Relaxed point defects in Hf3TiN4 (R-3m)

Each is one defect in a periodic cell, named by the atoms that it adds and removes. Nearby atoms may have rearranged, and its site needn't be the most stable one. Unless it was free, the lattice is the bulk crystal's, which may come from another functional.

Ta in place of one N atom (Hf27N35TaTi9), relaxed in r2SCAN:
72
Lattice="4.742 8.2133 0 -9.4839 0 0 -1.5807 0.9126 10.2615" pbc="T T T"
Hf -0.015 5.484 0.003
Hf -4.732 8.208 0.013
N -6.315 1.828 1.306
N -3.162 1.826 1.311
N -0.006 1.845 1.295
N -1.603 4.543 1.274
N -4.741 4.555 1.306
N 1.602 4.551 1.263
N -3.142 7.289 1.305
N 0.006 7.33 1.274
N 3.141 7.296 1.295
Hf -4.74 0.904 2.625
Hf -6.333 3.657 2.636
Hf -3.153 3.653 2.625
Hf 0.003 3.677 2.572
Hf -1.554 6.373 2.559
Hf 1.559 6.372 2.572
Hf -7.929 0.898 2.676
Hf -1.555 0.898 2.677
Hf -4.742 6.417 2.676
N -4.742 2.738 3.886
N -7.872 2.818 3.88
N -1.611 2.821 3.875
N -6.377 5.409 3.88
N -3.104 5.411 3.87
N -0.002 5.476 3.879
N -1.496 8.196 3.87
N 1.494 8.198 3.875
Ta -4.741 8.213 4.828
Ti 0.001 2.315 5.016
Ti -2.737 7.056 5.01
Ti 2.738 7.055 5.016
Ti -1.574 4.57 5.125
Ti 1.563 4.573 5.119
Ti -0.003 7.291 5.125
Ti -6.28 1.845 5.152
Ti -3.206 1.851 5.156
Ti -4.738 4.516 5.152
N -7.929 0.897 6.307
N -4.739 0.906 6.334
N -1.558 0.899 6.31
N -6.333 3.656 6.326
N -3.154 3.652 6.334
N -4.741 6.418 6.307
N -0.001 3.73 6.441
N -1.514 6.349 6.446
N 1.512 6.349 6.441
Hf -7.882 2.736 7.628
Hf -4.746 2.74 7.608
Hf -1.599 2.733 7.618
Hf -6.31 5.458 7.628
Hf -3.18 5.462 7.61
Hf -1.578 8.236 7.61
Hf 1.576 8.231 7.618
Hf 0.002 5.474 7.656
Hf -4.743 8.214 7.701
N -9.497 1.843 8.928
N -6.318 1.814 8.936
N -3.151 1.819 8.934
N -4.73 4.564 8.936
N -6.344 7.303 8.928
N -3.14 7.288 8.935
N -7.915 4.569 8.966
N -1.581 4.561 8.967
N 0.002 7.303 8.967
Hf -7.912 0.921 10.233
Hf -4.741 0.933 10.241
Hf -6.314 3.645 10.214
Hf -3.178 3.639 10.241
Hf -4.754 6.392 10.233
Hf -9.474 3.62 10.254
Hf -7.872 6.395 10.254

Rh in place of one Hf atom (Hf26N36RhTi9), relaxed in r2SCAN:
72
Lattice="4.742 8.2133 0 -9.4839 0 0 -1.5807 0.9126 10.2615" pbc="T T T"
Hf -4.751 2.743 0.009
Hf -1.554 2.749 0.009
Hf 1.584 8.185 0.009
Hf 1.572 2.797 0.051
Hf 0.048 5.448 0.052
Hf 3.106 5.454 0.051
N -6.324 1.814 1.309
N -3.152 1.82 1.291
N 0.002 1.798 1.335
N -4.733 4.57 1.309
N -1.599 4.567 1.332
N -3.161 7.301 1.339
N -0.013 7.315 1.332
N 3.186 7.312 1.335
N 1.595 4.555 1.4
Hf -4.738 0.932 2.647
Hf -3.176 3.638 2.647
Hf 0.003 3.67 2.648
Hf 1.565 6.376 2.648
Hf -7.89 0.916 2.659
Hf -1.595 0.921 2.671
Hf -6.313 3.645 2.673
Hf -4.738 6.376 2.659
Hf -1.568 6.381 2.658
N -7.925 2.733 3.94
N -4.739 2.736 3.925
N -1.562 2.749 3.921
N -6.329 5.497 3.94
N -3.152 5.49 3.923
N 0 5.476 3.945
N -4.743 8.214 3.897
N -1.588 8.198 3.923
N 1.581 8.192 3.921
Ti -9.47 1.827 5.144
Ti -6.278 1.843 5.063
Ti -3.219 1.859 5.067
Ti -4.735 4.515 5.063
Ti -1.599 4.553 5.133
Ti -6.318 7.288 5.144
Ti -0.001 7.322 5.133
Ti -7.9 4.561 5.155
Ti -3.191 7.318 5.184
N -1.794 1.036 6.227
N -7.757 0.958 6.303
N -4.708 6.239 6.303
N -4.74 0.9 6.373
N 0.004 3.648 6.36
N -6.331 3.655 6.377
N -3.15 3.655 6.373
N -1.575 6.385 6.354
N 1.585 6.386 6.36
Rh -4.95 8.333 7
Hf -7.941 2.663 7.621
Hf -4.736 2.734 7.59
Hf -1.526 2.671 7.619
Hf -6.276 5.545 7.621
Hf -3.17 5.524 7.637
Hf 0.006 5.472 7.649
Hf -1.627 8.197 7.637
Hf 1.666 8.199 7.619
N -6.312 1.831 8.946
N -3.156 1.822 8.942
N -7.876 4.547 8.931
N -1.588 4.542 8.926
N -4.742 4.551 8.946
N 0.015 7.317 8.926
N -3.089 7.259 9.021
N -9.458 1.917 9.087
N -6.389 7.233 9.087
Hf -4.721 6.415 10.234
Hf -6.287 9.106 10.229
Hf -3.174 9.094 10.234

Rh in place of one Ti atom (Hf27N36RhTi8, net moment 2.1 μB), relaxed in r2SCAN:
72
Lattice="4.742 8.2133 0 -9.4839 0 0 -1.5807 0.9126 10.2615" pbc="T T T"
Hf -4.742 2.738 0
Hf 1.58 2.75 0.006
Hf -3.151 5.493 0
Hf 3.15 5.47 0.006
Hf -4.742 8.213 0.008
Hf -1.591 8.196 0
N -6.334 1.818 1.333
N -3.164 1.826 1.269
N 0.014 1.815 1.336
N -4.742 4.576 1.333
N -1.582 4.579 1.327
N 1.581 4.563 1.332
N -0.014 7.294 1.327
N 3.177 7.293 1.336
N -3.162 7.301 1.353
Hf -4.698 0.932 2.612
Hf -1.623 0.937 2.622
Hf -3.157 3.603 2.612
Hf 0.002 3.653 2.641
Hf 1.579 6.385 2.641
Hf -7.904 0.896 2.69
Hf -6.328 3.653 2.664
Hf -4.728 6.397 2.69
Hf -1.593 6.395 2.693
N -7.907 2.742 3.922
N -4.742 2.738 3.914
N -1.577 2.738 3.915
N -3.16 5.372 3.865
N -6.328 5.477 3.922
N 0.005 5.473 3.922
N 1.582 8.21 3.915
N -4.831 8.264 3.869
N -1.491 8.264 3.865
Ti -3.165 1.827 5.118
Ti -6.307 1.852 5.131
Ti -0.014 1.866 5.13
Ti -4.757 4.536 5.131
Ti -1.567 4.522 5.132
Ti -7.9 4.561 5.144
Rh -3.161 7.301 5.131
Ti 0.042 7.309 5.132
Ti 3.119 7.292 5.13
N -4.736 0.912 6.339
N -1.586 0.916 6.339
N -3.158 3.646 6.339
N -0.003 3.65 6.346
N -6.322 3.65 6.347
N 1.579 6.391 6.346
N -7.904 1.016 6.397
N -4.832 6.337 6.397
N -1.492 6.337 6.393
Hf -4.737 2.735 7.597
Hf -1.582 2.735 7.62
Hf -7.908 2.786 7.65
Hf -6.366 5.456 7.65
Hf -3.161 5.492 7.571
Hf 0.042 5.451 7.639
Hf -4.73 8.206 7.568
Hf -1.595 8.205 7.571
Hf 1.582 8.216 7.62
N -9.483 1.809 8.934
N -6.323 1.812 8.928
N -3.162 1.825 8.93
N -4.73 4.57 8.928
N -1.595 4.573 8.925
N -6.308 7.308 8.934
N -3.161 7.3 8.908
N -0.016 7.308 8.925
N -7.901 4.562 8.992
Hf -4.731 0.918 10.255
Hf -3.161 3.638 10.255
Hf -1.581 6.388 10.253

Rh in place of one N atom (Hf27N35RhTi9), relaxed in r2SCAN:
72
Lattice="4.742 8.2133 0 -9.4839 0 0 -1.5807 0.9126 10.2615" pbc="T T T"
Hf -4.74 2.736 0.008
Hf 1.572 2.725 -0.001
Hf -0.004 5.478 0.011
Hf 3.168 5.49 -0.001
Hf -4.734 8.209 0.003
N -6.305 1.83 1.3
N -3.174 1.833 1.307
N -0.005 1.833 1.312
N -4.737 4.545 1.3
N -1.597 4.556 1.291
N 1.59 4.558 1.295
N -3.15 7.294 1.315
N -0.002 7.318 1.291
N 3.152 7.301 1.312
Hf -7.866 0.934 2.578
Hf -1.62 0.935 2.586
Hf -6.335 3.657 2.648
Hf 0.002 3.66 2.609
Hf -4.742 6.345 2.578
Hf -1.571 6.383 2.603
Hf 1.574 6.382 2.609
Hf -4.744 0.9 2.65
Hf -3.151 3.658 2.65
N -4.742 2.738 3.896
N -7.896 2.772 3.903
N -1.588 2.774 3.904
N -6.349 5.452 3.903
N -3.133 5.454 3.903
N -0.002 5.477 3.897
N -1.548 8.2 3.903
N 1.545 8.202 3.904
Rh -4.736 8.21 4.47
Ti -3.172 1.832 5.15
Ti -0.002 2.192 5.132
Ti -7.9 4.561 5.135
Ti -1.586 4.557 5.132
Ti -2.839 7.115 5.133
Ti 2.843 7.119 5.132
Ti 0.003 7.308 5.132
Ti -6.308 1.839 5.153
Ti -4.746 4.543 5.153
N -7.863 0.937 6.327
N -4.741 0.908 6.344
N -1.622 0.937 6.324
N -6.327 3.653 6.338
N -3.157 3.652 6.344
N -4.743 6.341 6.327
N -0.002 3.719 6.41
N -1.518 6.352 6.41
N 1.52 6.356 6.41
Hf -4.742 8.213 7.491
Hf -7.887 2.738 7.622
Hf -4.744 2.739 7.588
Hf -1.593 2.733 7.633
Hf -6.315 5.462 7.622
Hf -3.172 5.466 7.625
Hf 0.001 5.475 7.64
Hf -1.577 8.227 7.625
Hf 1.579 8.227 7.633
N -9.485 1.806 8.904
N -6.314 1.831 8.944
N -3.171 1.831 8.937
N -4.743 4.553 8.944
N -6.307 7.311 8.904
N -3.169 7.305 8.909
N -7.898 4.56 8.96
N -1.585 4.57 8.954
N -0.008 7.301 8.954
Hf -4.745 6.412 10.232
Hf -3.184 9.117 10.232
Hf -3.154 3.641 10.254
Hf 0.011 9.124 10.254
